Relaxed structures: Sr2Bi2O7

In Sr2Bi2O7, every O atom was replaced by S or Se. Each began in the structure of Sr2Bi2O7, and the atoms and the lattice relaxed within its symmetry.

Sr2Bi2O7 (Imma), relaxed in PBEsol (VASP):
{"group": "Imma", "cell": {"a": 7.82, "b": 10.804, "c": 7.886}, "sites": [["Bi", "4b", 0, 0, 0.5], ["Bi", "4c", 0.25, 0.25, 0.25], ["O", "4e", 0, 0.25, 0.1449], ["O", "8h", 0, 0.0959, 0.7266], ["O", "16j", 0.2136, 0.1184, 0.4425], ["Sr", "4a", 0, 0, 0], ["Sr", "4d", 0.25, 0.25, 0.75]]}

Sr2Bi2S7 (Imma), unstable to distortion according to a learned potential, relaxed in PBEsol (VASP):
{"group": "Imma", "cell": {"a": 10.117, "b": 10.765, "c": 10.375}, "sites": [["Bi", "4a", 0, 0, 0], ["Bi", "4c", 0.25, 0.25, 0.25], ["S", "4e", 0, 0.25, 0.9402], ["S", "8i", 0.1265, 0.25, 0.4921], ["S", "16j", 0.128, 0.0155, 0.2379], ["Sr", "4b", 0, 0, 0.5], ["Sr", "4d", 0.25, 0.25, 0.75]]}

Sr2Bi2Se7 (Imma), unstable to distortion according to a learned potential, relaxed in PBEsol (VASP):
{"group": "Imma", "cell": {"a": 10.899, "b": 11.137, "c": 10.829}, "sites": [["Bi", "4a", 0, 0, 0], ["Bi", "4c", 0.25, 0.25, 0.25], ["Se", "4e", 0, 0.25, 0.9246], ["Se", "8i", 0.1306, 0.25, 0.4927], ["Se", "16j", 0.1269, 0.0168, 0.236], ["Sr", "4b", 0, 0, 0.5], ["Sr", "4d", 0.25, 0.25, 0.75]]}
